Relaxed point defects in CdIn2SnAs4 (I-42m)

Each is one defect in a periodic cell, named by the atoms that it adds and removes. Nearby atoms may have rearranged, and its site needn't be the most stable one. Unless it was free, the lattice is the bulk crystal's, which may come from another functional.

Ta in place of one Sn atom (As24Cd6In12Sn5Ta, charge -1, atomic moments summing to 1.3 μB), relaxed in r2SCAN:
48
Lattice="3.0642 -9.1926 -6.0574 3.0642 9.1926 -6.0574 9.1926 -3.0642 6.0574" pbc="T T T"
Cd 6.122 -0.015 -12.077
In 6.098 -3.054 -9.059
As 7.638 -4.606 -7.554
As 10.737 -1.508 -7.574
As 4.608 4.604 -7.57
As 4.671 -1.454 -7.505
As 7.571 1.455 -7.517
Sn 6.123 -6.131 -6.054
Cd 9.156 3.043 -6.088
Sn 6.124 6.132 -6.053
Cd 9.176 -3.04 -6.049
Ta 6.131 -0.002 -6.044
Cd 3.098 3.033 -6.043
As 7.655 -7.662 -4.573
As 4.614 -4.609 -4.555
As 10.734 -4.599 -4.561
As 7.605 -1.455 -4.596
As 4.668 1.46 -4.586
As 10.738 1.523 -4.564
As 13.765 -1.517 -4.534
As 7.642 4.602 -4.549
As 4.613 7.634 -4.524
In 6.171 -3.052 -3.052
In 6.112 -9.153 -3.011
In 3.09 -6.133 -3.016
In 9.186 -6.125 -3.044
In 12.266 -3.094 -3.004
In 3.07 0.033 -3.036
In 9.209 -0.034 -3.047
In 6.092 3.057 -3.034
In 12.255 3.061 -3.027
In 9.185 6.122 -3.027
As 10.711 -7.673 -1.524
As 7.663 -4.601 -1.508
As 4.576 -1.564 -1.535
As 10.722 -1.561 -1.496
As 1.527 1.531 -1.494
As 7.688 1.54 -1.53
As 10.712 4.579 -1.502
Sn 9.198 -9.193 0.004
Cd 12.271 -6.121 -0.032
Sn 9.191 -3.079 0.003
Cd 6.13 -0.018 -0.045
Sn 9.188 3.05 0.004
As 10.716 -4.591 1.505
As 7.672 -1.554 1.502
As 10.73 1.528 1.5
In 9.2 -0.007 3.026

Ta in place of one Sn atom (As24Cd6In12Sn5Ta, atomic moments summing to 0.7 μB), relaxed in r2SCAN:
48
Lattice="3.0642 -9.1926 -6.0574 3.0642 9.1926 -6.0574 9.1926 -3.0642 6.0574" pbc="T T T"
Cd 6.129 0.001 -12.104
In 6.133 -3.068 -9.069
As 7.656 -4.616 -7.55
As 10.748 -1.512 -7.563
As 4.613 4.614 -7.567
As 4.705 -1.455 -7.498
As 7.553 1.445 -7.535
Sn 6.129 -6.136 -6.059
Cd 9.201 -3.058 -6.052
Cd 3.091 3.042 -6.061
Cd 9.157 3.045 -6.087
Ta 6.143 0.002 -6.045
As 7.649 -7.659 -4.564
As 4.61 -4.615 -4.573
As 7.59 -1.464 -4.606
As 4.692 1.458 -4.597
As 10.741 1.523 -4.569
As 7.643 4.619 -4.567
As 10.749 -4.625 -4.546
As 13.771 -1.525 -4.537
As 4.612 7.645 -4.541
In 6.14 -3.065 -3.054
In 3.06 0.008 -3.053
In 9.215 -0.022 -3.054
In 6.132 -9.18 -3.016
In 3.076 -6.118 -3.031
In 9.185 -6.136 -3.033
In 12.265 -3.087 -3.003
In 6.119 3.071 -3.041
In 12.253 3.062 -3.026
As 10.723 -7.677 -1.525
As 7.657 -4.599 -1.519
As 10.707 -1.566 -1.497
As 4.586 -1.544 -1.533
As 1.548 1.533 -1.515
As 7.691 1.539 -1.535
As 10.712 4.587 -1.51
Sn 9.209 -9.191 0.006
Cd 12.265 -6.12 -0.026
Sn 9.174 -3.079 0.003
Sn 3.065 -3.045 -0.007
Cd 6.135 0.001 -0.033
Sn 9.203 3.05 -0.011
As 10.706 -4.593 1.493
As 7.67 -1.545 1.499
As 10.734 1.533 1.5
In 6.124 -3.064 3.022
In 9.206 -0.009 3.02

Ta in place of one Sn atom (As64Cd16In32Sn15Ta, charge +1), relaxed in r2SCAN:
128
Lattice="0 -12.2567 -12.1149 -12.2567 0 -12.1149 12.2567 0 -12.1149" pbc="T T T"
As 1.434 -10.811 -31.738
Cd -3.059 -9.2 -30.275
Cd 3.054 -9.194 -30.285
As -1.418 -10.842 -28.85
As 4.62 -10.736 -28.802
As 1.515 -7.635 -28.799
In 3.089 -12.242 -27.269
In 0.017 -9.18 -27.268
As 1.544 -10.719 -25.752
As -4.583 -10.708 -25.749
As 7.676 -10.712 -25.74
As -1.546 -7.682 -25.75
As 4.582 -7.674 -25.744
As 1.541 -4.579 -25.738
Cd 0 -12.254 -24.231
Cd 6.134 -12.253 -24.224
Sn -3.064 -9.195 -24.235
Sn 3.066 -9.194 -24.242
Cd -6.129 -6.128 -24.224
Cd 0.004 -6.131 -24.227
Sn -3.054 -3.059 -24.231
As -7.681 -10.707 -22.717
As -1.545 -10.709 -22.731
As 4.579 -10.711 -22.728
As 10.714 -10.714 -22.716
As -4.581 -7.677 -22.726
As 1.548 -7.681 -22.728
As 7.675 -7.675 -22.727
As -1.545 -4.581 -22.716
As 4.581 -4.581 -22.726
As 1.541 -1.543 -22.713
In 3.057 -12.253 -21.209
In 9.181 -12.245 -21.194
In -6.124 -9.193 -21.2
In 0.002 -9.197 -21.208
In 6.128 -9.191 -21.209
In -3.063 -6.135 -21.199
In 3.071 -6.134 -21.209
In 0.018 -3.085 -21.193
In 3.079 -0.012 -21.196
As -4.6 -10.737 -19.688
As 1.518 -10.738 -19.683
As 7.64 -10.736 -19.669
As -1.516 -7.653 -19.686
As 4.609 -7.653 -19.682
As -7.654 -7.65 -19.686
As 10.729 -7.636 -19.669
As -4.614 -4.611 -19.687
As 1.53 -4.62 -19.667
As 7.651 -4.604 -19.683
As 4.619 -1.521 -19.67
As -1.444 -1.45 -19.615
Sn 0 -12.255 -18.181
Sn 6.109 -12.254 -18.18
Cd -3.058 -9.196 -18.169
Cd 3.059 -9.194 -18.171
Sn -6.134 -6.13 -18.168
Sn 0.003 -6.143 -18.18
Sn 6.131 -6.129 -18.187
Cd -3.072 -3.067 -18.169
Cd 3.066 -3.058 -18.158
Ta 0.001 -0.004 -18.191
As -1.514 -10.741 -16.668
As 4.603 -10.739 -16.664
As 1.516 -7.65 -16.663
As -4.609 -7.647 -16.672
As 7.648 -7.646 -16.661
As -7.654 -4.609 -16.67
As -1.521 -4.62 -16.684
As 4.616 -4.612 -16.659
As 10.739 -4.602 -16.663
As -4.626 -1.52 -16.683
As 7.653 -1.514 -16.664
As 1.424 -1.42 -16.733
In -0.019 -3.076 -15.157
In -3.088 -0.015 -15.153
In -3.057 -12.253 -15.146
In -6.126 -9.19 -15.145
In -0.002 -9.196 -15.146
In 6.118 -9.189 -15.149
In -9.194 -6.126 -15.142
In -3.069 -6.13 -15.143
In 3.064 -6.133 -15.149
In 9.194 -6.121 -15.148
In -6.138 -3.067 -15.141
In 6.142 -3.066 -15.148
As 1.541 -10.713 -13.622
As -1.546 -7.677 -13.625
As 4.578 -7.674 -13.615
As -4.585 -4.581 -13.628
As 1.546 -4.573 -13.638
As 7.681 -4.581 -13.614
As -7.681 -1.543 -13.622
As -1.543 -1.537 -13.637
As 4.584 -1.547 -13.633
As 10.715 -1.542 -13.621
Sn -3.066 -9.192 -12.118
Sn 3.055 -9.196 -12.118
Cd -6.13 -6.128 -12.115
Cd -0.006 -6.123 -12.118
Sn -9.195 -3.065 -12.115
Sn -3.066 -3.061 -12.128
Sn 3.061 -3.059 -12.122
Cd -12.256 0.001 -12.111
Cd -6.133 -0.002 -12.111
As 1.543 -7.673 -10.606
As -1.547 -4.575 -10.616
As 4.578 -4.578 -10.613
As -4.578 -1.544 -10.613
As 1.545 -1.544 -10.616
As 7.682 -1.548 -10.6
In -0.02 -9.169 -9.086
In -3.07 -6.122 -9.097
In 3.06 -6.12 -9.087
In -6.125 -3.066 -9.096
In -0.004 -3.056 -9.095
In 6.12 -3.062 -9.087
In -3.057 0 -9.094
As 1.515 -4.6 -7.572
As -1.518 -1.516 -7.569
As 4.6 -1.516 -7.572
Sn -0.005 -6.109 -6.066
Cd -3.061 -3.058 -6.056
Cd 3.056 -3.057 -6.055
Sn -6.11 0.001 -6.067
As 1.514 -1.513 -4.553
In 0.002 -3.057 -3.031
In 3.057 0 -3.031

Ta in place of one Sn atom (As24Cd6In12Sn5Ta, charge +1), relaxed in HSE06:
48
Lattice="3.0642 -9.1926 -6.0574 3.0642 9.1926 -6.0574 9.1926 -3.0642 6.0574" pbc="T T T"
In 6.154 -3.085 -9.08
In 9.206 -0.017 -9.067
As 7.649 -4.639 -7.554
As 10.763 -1.509 -7.552
As 4.613 4.626 -7.555
As 4.704 -1.453 -7.479
As 7.538 1.428 -7.502
Sn 6.127 -6.15 -6.052
Cd 9.213 -3.072 -6.072
Cd 9.171 3.059 -6.066
Ta 6.137 -0.006 -6.041
As 4.612 -4.634 -4.558
As 7.589 -1.457 -4.618
As 4.69 1.439 -4.62
As 10.751 1.521 -4.569
As 7.636 4.628 -4.566
As 7.632 -7.652 -4.537
As 10.75 -4.626 -4.535
As 13.785 -1.53 -4.544
As 4.607 7.655 -4.54
In 3.041 -6.106 -3.029
In 9.185 -6.134 -3.025
In 6.108 -3.068 -3.038
In 12.259 -3.062 -3.016
In 3.038 -0.02 -3.044
In 9.224 0.006 -3.041
In 6.149 3.072 -3.034
In 12.247 3.065 -3.021
In 9.19 6.125 -3.031
As 10.716 -7.678 -1.519
As 7.656 -4.584 -1.529
As 10.694 -1.574 -1.498
As 4.579 -1.535 -1.519
As 1.557 1.546 -1.528
As 7.682 1.533 -1.515
As 10.702 4.581 -1.507
Sn 9.217 -9.188 0.012
Cd 12.25 -6.135 0.004
Sn 9.158 -3.073 0.006
Sn 3.059 -3.041 0.004
Cd 0.01 0 -0.012
Cd 6.122 0.001 0.004
Cd 12.256 -0.004 -0.015
Sn 9.197 3.06 -0.008
As 10.687 -4.59 1.488
As 7.667 -1.548 1.509
As 10.712 1.546 1.512
In 9.192 -0.005 3.026

Ta in place of one Sn atom (As24Cd6In12Sn5Ta, atomic moments summing to 0.7 μB), relaxed in HSE06:
48
Lattice="3.0642 -9.1926 -6.0574 3.0642 9.1926 -6.0574 9.1926 -3.0642 6.0574" pbc="T T T"
Cd 6.129 -0.001 -12.108
In 6.133 -3.066 -9.072
As 7.648 -4.622 -7.556
As 10.754 -1.504 -7.565
As 4.623 4.619 -7.573
As 4.711 -1.445 -7.509
As 7.554 1.435 -7.54
Sn 6.13 -6.136 -6.054
Cd 3.08 -3.053 -6.084
Cd 9.194 -3.052 -6.058
Cd 3.094 3.04 -6.067
Cd 9.158 3.04 -6.083
Ta 6.139 0.005 -6.041
As 7.648 -7.659 -4.565
As 4.61 -4.618 -4.567
As 7.585 -1.457 -4.597
As 4.689 1.453 -4.589
As 10.743 1.518 -4.565
As 7.641 4.617 -4.565
As 10.747 -4.616 -4.549
As 13.77 -1.523 -4.541
As 4.615 7.645 -4.542
In 6.138 -3.067 -3.053
In 3.061 0.004 -3.052
In 9.213 -0.023 -3.051
In 6.131 -9.181 -3.018
In 3.075 -6.126 -3.031
In 9.186 -6.136 -3.039
In 12.268 -3.085 -3.007
In 6.119 3.069 -3.042
In 12.253 3.063 -3.029
As 10.715 -7.679 -1.524
As 7.663 -4.596 -1.52
As 4.578 -1.556 -1.53
As 10.704 -1.574 -1.498
As 1.556 1.541 -1.516
As 7.699 1.549 -1.534
As 10.703 4.578 -1.511
Sn 9.209 -9.19 0.01
Sn 9.172 -3.078 0.006
Sn 3.062 -3.049 0.001
Cd 6.137 0 -0.034
Sn 9.202 3.053 0
As 10.706 -4.591 1.49
As 7.674 -1.545 1.502
As 10.734 1.535 1.5
In 6.124 -3.064 3.021
In 9.205 -0.006 3.021

Ta in place of one Sn atom (As24Cd6In12Sn5Ta, charge -1, atomic moments summing to 1.3 μB), relaxed in HSE06:
48
Lattice="3.0642 -9.1926 -6.0574 3.0642 9.1926 -6.0574 9.1926 -3.0642 6.0574" pbc="T T T"
Cd 6.122 -0.014 -12.085
In 6.095 -3.053 -9.064
As 7.631 -4.606 -7.556
As 10.742 -1.503 -7.577
As 4.621 4.606 -7.571
As 4.673 -1.453 -7.518
As 7.574 1.454 -7.525
Cd 9.158 3.039 -6.091
Sn 6.123 -6.126 -6.05
Cd 9.169 -3.033 -6.045
Ta 6.129 -0.003 -6.044
Sn 12.258 -0.002 -6.048
Cd 3.102 3.03 -6.038
Sn 6.124 6.132 -6.048
As 7.652 -7.66 -4.575
As 4.615 -4.605 -4.554
As 10.734 -4.599 -4.561
As 7.599 -1.456 -4.588
As 4.671 1.46 -4.58
As 10.737 1.517 -4.557
As 7.635 4.598 -4.55
As 13.763 -1.517 -4.537
As 4.616 7.634 -4.527
In 6.112 -9.152 -3.014
In 3.095 -6.138 -3.02
In 9.185 -6.127 -3.046
In 6.169 -3.053 -3.049
In 12.267 -3.095 -3.007
In 3.074 0.033 -3.039
In 9.204 -0.042 -3.046
In 6.088 3.055 -3.031
In 12.258 3.058 -3.027
In 9.182 6.119 -3.031
As 10.7 -7.68 -1.52
As 7.675 -4.593 -1.505
As 4.569 -1.569 -1.531
As 10.72 -1.567 -1.495
As 1.538 1.54 -1.496
As 7.698 1.548 -1.532
As 10.702 4.57 -1.504
Cd 12.275 -6.116 -0.039
Sn 9.194 -3.076 0.009
Cd 6.135 -0.015 -0.045
Sn 9.186 3.051 0.012
As 10.717 -4.589 1.507
As 7.675 -1.554 1.506
As 10.725 1.53 1.498
In 9.198 -0.005 3.029

Ge in place of one In atom (As24Cd6GeIn11Sn6, atomic moments summing to 0.6 μB), relaxed in HSE06:
48
Lattice="3.0642 -9.1926 -6.0574 3.0642 9.1926 -6.0574 9.1926 -3.0642 6.0574" pbc="T T T"
In 6.124 -3.065 -9.078
Ge 6.133 3.074 -9.06
As 7.625 -4.618 -7.552
As 10.75 -1.512 -7.556
As 7.571 1.538 -7.633
As 4.657 4.577 -7.643
As 4.612 -1.534 -7.54
Cd 9.193 -3.065 -6.058
Cd 3.088 3.058 -6.087
Sn 6.12 6.115 -6.06
Cd 3.071 -9.162 -6.024
Sn 6.105 -6.138 -6.045
Sn 6.124 0.003 -6.05
As 7.642 -7.64 -4.556
As 10.727 1.523 -4.565
As 7.638 4.607 -4.551
As 4.542 -4.682 -4.492
As 10.767 -4.593 -4.545
As 7.627 -1.53 -4.549
As 13.838 -1.426 -4.467
As 4.613 1.517 -4.542
As 4.609 7.639 -4.542
In 6.131 -9.189 -3.027
In 9.2 -6.113 -3.039
In 6.102 -3.078 -3.019
In 12.288 -3.054 -2.997
In 3.057 -0.005 -3.033
In 9.184 -0.005 -3.041
In 6.121 3.069 -3.012
In 12.236 3.07 -3.031
In 9.193 6.128 -3.02
As 10.708 -7.681 -1.526
As 7.677 -4.582 -1.515
As 4.565 -1.553 -1.505
As 10.703 -1.549 -1.513
As 1.543 1.546 -1.517
As 7.684 1.554 -1.512
As 10.713 4.596 -1.484
Sn 9.204 -9.177 0.013
Cd 12.234 -6.151 0.018
Cd 6.096 -6.133 -0.039
Sn 9.185 -3.059 -0.002
Cd 6.129 0.002 -0.007
Sn 9.197 3.071 0.006
As 10.693 -4.579 1.504
As 7.675 -1.549 1.506
As 10.724 1.548 1.488
In 9.202 0.004 3.014

Ge in place of one In atom (As24Cd6GeIn11Sn6, charge -1), relaxed in HSE06:
48
Lattice="3.0642 -9.1926 -6.0574 3.0642 9.1926 -6.0574 9.1926 -3.0642 6.0574" pbc="T T T"
In 6.12 -3.064 -9.094
In 9.172 -0.009 -9.07
Ge 6.143 3.098 -9.032
As 7.652 -4.636 -7.618
As 4.611 -1.537 -7.559
As 10.738 -1.526 -7.585
As 7.595 1.462 -7.595
As 4.58 4.633 -7.603
Sn 6.128 -6.117 -6.082
Cd 9.184 -3.081 -6.08
Sn 12.254 -0.021 -6.057
Cd 9.163 2.995 -6.103
Cd 3.078 3.063 -6.079
Sn 6.072 6.132 -6.071
Cd 15.285 -3.016 -6.032
Sn 6.165 -0.051 -6.047
As 7.618 -7.659 -4.571
As 4.591 -4.663 -4.563
As 4.633 1.49 -4.572
As 10.75 1.512 -4.554
As 7.634 4.609 -4.608
As 4.582 7.665 -4.55
As 10.74 -4.62 -4.55
As 7.654 -1.564 -4.517
As 13.804 -1.427 -4.482
In 9.178 -6.142 -3.052
In 6.149 3.054 -3.065
In 6.107 -3.113 -3.04
In 12.295 -3.065 -3.042
In 3.061 -0.006 -3.049
In 9.211 -0.016 -3.04
In 12.223 3.081 -3.009
In 9.167 6.118 -3.044
As 10.687 -7.696 -1.527
As 7.67 -4.609 -1.508
As 4.557 -1.576 -1.529
As 10.719 -1.574 -1.518
As 1.546 1.544 -1.527
As 7.681 1.536 -1.527
As 10.677 4.607 -1.499
Cd 12.25 -6.159 -0.001
Sn 9.189 -3.078 -0.015
Cd 6.109 -0.013 -0.024
Sn 9.18 3.064 -0.004
As 10.691 -4.593 1.501
As 7.668 -1.566 1.488
As 10.699 1.542 1.493
In 9.183 -0.008 3.015

Si in place of one Cd atom (As24Cd5In12SiSn6, charge +2), relaxed in r2SCAN:
48
Lattice="3.0642 -9.1926 -6.0574 3.0642 9.1926 -6.0574 9.1926 -3.0642 6.0574" pbc="T T T"
In 6.053 -3.052 -9.084
As 7.573 -4.643 -7.596
As 10.676 -1.539 -7.606
As 4.626 4.57 -7.579
As 4.598 -1.523 -7.535
As 7.631 1.513 -7.499
Cd 9.129 -3.091 -6.082
Cd 3.08 3.044 -6.053
Sn 6.079 -6.145 -6.007
Sn 6.091 -0.007 -6
Cd 9.205 3.079 -6.023
As 13.888 -1.651 -4.67
As 4.475 7.756 -4.659
As 7.652 -7.65 -4.571
As 10.716 -4.604 -4.568
As 4.598 -4.598 -4.534
As 7.648 -1.519 -4.545
As 4.576 1.521 -4.491
As 10.793 1.5 -4.532
As 7.621 4.654 -4.523
In 6.088 -9.122 -3.036
In 3.127 -6.166 -3.031
In 9.172 -6.118 -3.032
In 6.149 -3.066 -3.017
In 12.27 -3.129 -3.042
In 3.037 -0.063 -3.011
In 9.213 -0.007 -3.04
In 6.126 3.073 -3.011
As 10.766 -1.54 -1.553
As 10.7 -7.675 -1.528
As 7.675 -4.588 -1.5
As 4.622 -1.519 -1.51
As 7.762 1.613 -1.535
As 1.407 1.409 -1.4
As 10.839 4.693 -1.4
Sn 9.185 -9.217 -0.069
Sn 3.072 -3.034 -0.06
Cd 12.247 -6.153 -0.007
Sn 9.233 -3.063 -0.048
Cd 6.182 0.062 -0.04
Si 12.25 6.117 0
Sn 9.229 3.074 0.083
As 7.692 -1.553 1.44
As 10.716 -4.587 1.474
As 10.717 1.486 1.538
In 9.267 -6.119 3.038
In 6.154 -3.001 3.018
In 9.12 -0.041 3.038

Si in place of one Cd atom (As24Cd5In12SiSn6, atomic moments summing to 1.1 μB), relaxed in r2SCAN:
48
Lattice="3.0642 -9.1926 -6.0574 3.0642 9.1926 -6.0574 9.1926 -3.0642 6.0574" pbc="T T T"
In 6.083 -3.029 -9.116
As 7.68 -4.535 -7.634
As 10.724 -1.479 -7.631
As 4.624 4.554 -7.611
As 4.602 -1.521 -7.539
As 7.631 1.515 -7.525
Sn 6.15 -6.078 -6.089
Cd 3.065 -3.094 -6.059
Cd 9.222 -3.032 -6.101
Sn 12.235 0.017 -6.056
Cd 3.069 3.057 -6.058
Sn 6.137 6.077 -6.055
Si 3.069 9.163 -6.057
Sn 6.096 0.007 -6.009
As 13.896 -1.659 -4.715
As 4.475 7.739 -4.704
As 7.63 -7.622 -4.554
As 10.726 -4.609 -4.569
As 7.656 -1.519 -4.565
As 4.625 -4.602 -4.544
As 4.561 1.516 -4.492
As 10.729 1.572 -4.503
As 7.711 4.581 -4.516
In 6.06 -9.15 -3.076
In 3.111 -6.185 -3.08
In 12.298 -3.112 -3.073
In 9.188 -6.117 -3.037
In 6.133 -3.042 -3.025
In 3.004 -0.04 -2.978
In 9.18 0.016 -3.03
In 6.145 3.067 -3.019
As 10.757 -1.539 -1.569
As 10.699 -7.668 -1.514
As 7.678 -4.572 -1.52
As 4.566 -1.561 -1.499
As 7.645 1.517 -1.499
As 1.417 1.431 -1.346
As 10.813 4.671 -1.335
Cd 6.157 -6.121 -0.003
Sn 9.228 -3.055 -0.041
Cd 6.09 0.001 0.009
Sn 9.187 3.007 0.049
As 10.712 -4.59 1.481
As 7.685 -1.557 1.464
As 10.704 1.471 1.565
In 9.227 -6.087 3.074
In 6.18 -3.043 3.054
In 9.14 -0.063 3.08

Si in place of one Cd atom (As24Cd5In12SiSn6, charge +2), relaxed in HSE06:
48
Lattice="3.0642 -9.1926 -6.0574 3.0642 9.1926 -6.0574 9.1926 -3.0642 6.0574" pbc="T T T"
In 6.048 -3.052 -9.088
As 7.558 -4.652 -7.595
As 10.678 -1.531 -7.608
As 4.633 4.569 -7.585
As 4.608 -1.517 -7.534
As 7.622 1.507 -7.497
Cd 9.128 -3.093 -6.083
Cd 3.079 3.042 -6.054
Sn 6.074 -6.149 -5.995
Sn 6.092 -0.007 -5.992
Cd 9.205 3.08 -6.024
As 13.889 -1.653 -4.675
As 4.474 7.762 -4.663
As 7.651 -7.653 -4.572
As 10.717 -4.604 -4.564
As 4.6 -4.595 -4.532
As 7.646 -1.52 -4.544
As 4.578 1.521 -4.488
As 10.801 1.498 -4.53
As 7.619 4.663 -4.521
In 6.085 -9.117 -3.037
In 3.131 -6.168 -3.035
In 9.17 -6.121 -3.036
In 6.15 -3.066 -3.017
In 12.273 -3.132 -3.043
In 3.037 -0.068 -3.017
In 9.216 -0.009 -3.043
In 6.124 3.075 -3.011
As 10.759 -1.55 -1.554
As 10.693 -7.68 -1.53
As 7.684 -4.583 -1.501
As 4.613 -1.526 -1.509
As 7.773 1.622 -1.537
As 1.415 1.41 -1.4
As 10.836 4.692 -1.396
Sn 9.189 -9.221 -0.068
Sn 3.063 -3.034 -0.059
Cd 12.246 -6.154 -0.01
Sn 9.23 -3.063 -0.041
Cd 6.184 0.062 -0.044
Si 12.251 6.12 -0.006
Sn 9.232 3.078 0.091
As 7.694 -1.551 1.441
As 10.714 -4.586 1.471
As 10.712 1.484 1.54
In 9.272 -6.116 3.038
In 6.156 -2.993 3.019
In 9.117 -0.044 3.039

Si in place of one Cd atom (As24Cd5In12SiSn6, charge +1, atomic moments summing to 0.5 μB), relaxed in HSE06:
48
Lattice="3.0642 -9.1926 -6.0574 3.0642 9.1926 -6.0574 9.1926 -3.0642 6.0574" pbc="T T T"
Si 6.123 -0.013 -12.061
In 6.075 -3.045 -9.108
In 9.109 0.029 -9.131
As 7.568 -4.655 -7.606
As 4.6 -1.521 -7.553
As 10.678 -1.509 -7.626
As 4.641 4.564 -7.595
As 7.615 1.508 -7.536
Cd 9.143 -3.081 -6.11
Sn 12.181 0.014 -6.074
Cd 3.081 3.052 -6.058
Sn 6.066 -6.162 -6.032
Sn 6.09 0 -6.021
As 13.848 -1.627 -4.726
As 4.497 7.704 -4.711
As 7.619 -7.663 -4.58
As 4.588 -4.617 -4.558
As 10.722 -4.602 -4.575
As 7.646 -1.511 -4.565
As 4.575 1.505 -4.491
As 10.723 1.575 -4.51
As 7.689 4.582 -4.504
In 3.085 -6.193 -3.075
In 9.171 -6.134 -3.065
In 6.14 -3.069 -3.056
In 12.285 -3.104 -3.067
In 3.029 -0.087 -3.014
In 9.197 0.007 -3.036
In 6.139 3.051 -3.009
As 10.751 -1.546 -1.558
As 10.656 -7.694 -1.535
As 7.68 -4.585 -1.541
As 4.599 -1.572 -1.519
As 7.743 1.592 -1.495
As 1.39 1.387 -1.409
As 10.85 4.704 -1.373
Sn 9.219 -3.072 -0.055
Cd 12.233 -6.168 -0.041
Cd 6.139 -6.117 -0.014
Sn 3.105 -3.111 -0.01
Cd 6.14 0.022 -0.037
Sn 9.234 3.076 0.081
As 7.679 -1.575 1.444
As 10.703 -4.6 1.461
As 10.701 1.484 1.548
In 6.154 -3.023 3.041
In 9.098 -0.055 3.043
In 9.252 -6.112 3.056

Si in place of one Cd atom (As24Cd5In12SiSn6), relaxed in HSE06:
48
Lattice="3.0642 -9.1926 -6.0574 3.0642 9.1926 -6.0574 9.1926 -3.0642 6.0574" pbc="T T T"
Si 6.143 0.005 -11.992
In 9.084 -0.013 -9.171
In 6.111 2.979 -9.172
In 6.099 -3.033 -9.129
As 7.58 -4.653 -7.617
As 4.601 -1.522 -7.563
As 10.684 -1.478 -7.635
As 7.603 1.496 -7.581
As 4.668 4.564 -7.599
Sn 6.065 -6.165 -6.052
Cd 9.163 -3.064 -6.133
Cd 3.092 3.07 -6.064
Sn 6.095 0.006 -6.034
Sn 12.104 0.062 -5.982
Sn 6.22 6.007 -5.985
As 13.818 -1.61 -4.77
As 4.516 7.665 -4.757
As 7.603 -7.666 -4.58
As 4.585 -4.623 -4.571
As 10.729 -4.593 -4.58
As 7.656 -1.501 -4.575
As 4.578 1.501 -4.489
As 10.631 1.69 -4.477
As 7.798 4.49 -4.478
In 9.186 -6.143 -3.082
In 6.133 -3.056 -3.077
In 12.302 -3.076 -3.082
In 3.033 -0.101 -3.001
In 9.181 0.04 -3.025
In 6.161 3.036 -3.006
As 7.699 -4.566 -1.576
As 10.751 -1.532 -1.563
As 10.615 -7.706 -1.517
As 4.59 -1.609 -1.507
As 1.382 1.376 -1.414
As 7.724 1.58 -1.444
As 10.886 4.736 -1.334
Cd 12.225 -6.179 -0.062
Cd 6.141 -6.118 -0.113
Sn 9.223 -3.063 -0.052
Cd 6.113 -0.003 -0.026
Sn 9.251 3.089 0.081
As 10.704 -4.607 1.46
As 7.67 -1.586 1.458
As 10.693 1.483 1.56
In 9.245 -6.097 3.086
In 6.166 -3.039 3.076
In 9.079 -0.055 3.063

Se in place of one As atom (As23Cd6In12SeSn6, charge -1), relaxed in r2SCAN:
48
Lattice="3.0642 -9.1926 -6.0574 3.0642 9.1926 -6.0574 9.1926 -3.0642 6.0574" pbc="T T T"
In 6.062 -3.03 -9.012
As 7.624 -4.592 -7.543
As 10.684 -1.538 -7.549
As 4.696 -1.388 -7.501
As 4.601 4.555 -7.53
Sn 6.103 -6.122 -6.059
Sn 6.378 0.273 -6.11
Cd 9.126 -3.06 -5.962
Cd 15.297 -3.069 -6.018
Sn 6.116 6.111 -6.043
Cd 3.077 3.023 -5.943
Cd 9.25 3.094 -5.935
As 7.777 -7.656 -4.728
As 4.591 -4.476 -4.692
As 10.738 -4.607 -4.533
As 7.559 -1.558 -4.501
As 13.734 -1.516 -4.539
As 4.559 1.434 -4.485
As 10.728 1.438 -4.518
As 7.582 4.565 -4.515
As 4.593 7.624 -4.53
In 6.295 -9.218 -3.214
In 3.033 -5.972 -3.208
In 9.148 -6.134 -3.045
In 6.121 -3.126 -2.992
In 12.265 -3.095 -2.971
In 9.181 -0.136 -3.035
In 3.013 -0.003 -2.969
In 6.013 3.02 -3.005
In 12.237 3.017 -2.999
In 9.153 6.1 -3.012
Se 5.149 -7.122 -2.142
As 7.731 1.559 -1.592
As 10.683 -7.661 -1.525
As 4.561 -1.584 -1.502
As 1.483 1.55 -1.472
As 10.702 4.57 -1.495
As 7.7 -4.594 -1.447
As 10.743 -1.549 -1.449
Cd 12.238 -6 -0.126
Cd 6.241 -0.042 -0.139
Sn 9.183 -9.196 -0.026
Sn 9.217 -3.07 0.036
Sn 9.171 3.055 0.01
As 10.694 -4.617 1.548
As 7.654 -1.57 1.518
As 10.7 1.561 1.528
In 9.165 0.003 3.032

Se in place of one As atom (As23Cd6In12SeSn6, atomic moments summing to 0.6 μB), loosely relaxed in HSE06:
48
Lattice="3.0642 -9.1926 -6.0574 3.0642 9.1926 -6.0574 9.1926 -3.0642 6.0574" pbc="T T T"
In 6.106 -3.06 -9.067
Se 7.701 1.571 -7.763
As 7.637 -4.601 -7.566
As 4.617 -1.506 -7.556
As 10.715 -1.538 -7.574
As 4.61 4.595 -7.568
Sn 6.117 -6.119 -6.078
Sn 12.237 -0.014 -6.075
Sn 6.123 6.118 -6.059
Cd 9.16 -3.074 -6.026
Cd 15.302 -3.067 -6.039
Sn 6.148 0.021 -5.994
Cd 3.067 3.046 -6.029
As 7.7 -7.614 -4.625
As 4.644 -4.551 -4.598
As 10.75 -4.608 -4.562
As 7.626 4.589 -4.556
As 7.646 -1.574 -4.484
As 13.743 -1.514 -4.548
As 4.557 1.518 -4.481
As 10.733 1.476 -4.543
As 4.613 7.632 -4.547
In 6.251 -9.215 -3.155
In 3.038 -6.014 -3.161
In 9.212 -6.122 -3.037
In 6.146 -3.087 -2.975
In 12.254 -3.081 -3.003
In 3.031 0.014 -2.982
In 9.194 -0.049 -3.012
In 6.099 3.054 -3.017
In 12.249 3.057 -3.034
In 9.19 6.113 -3.037
As 10.691 -7.695 -1.516
As 7.71 -4.606 -1.485
As 4.567 -1.561 -1.504
As 10.727 -1.561 -1.482
As 1.504 1.556 -1.476
As 7.699 1.553 -1.538
As 10.706 4.572 -1.508
Cd 6.177 -6.106 0.033
Cd 12.239 -6.114 -0.04
Sn 9.21 -3.072 0.019
Cd 6.163 -0.01 -0.045
Sn 9.189 3.056 0.005
As 10.717 -4.589 1.524
As 7.678 -1.556 1.503
As 10.709 1.548 1.503
In 9.192 0.002 3.024
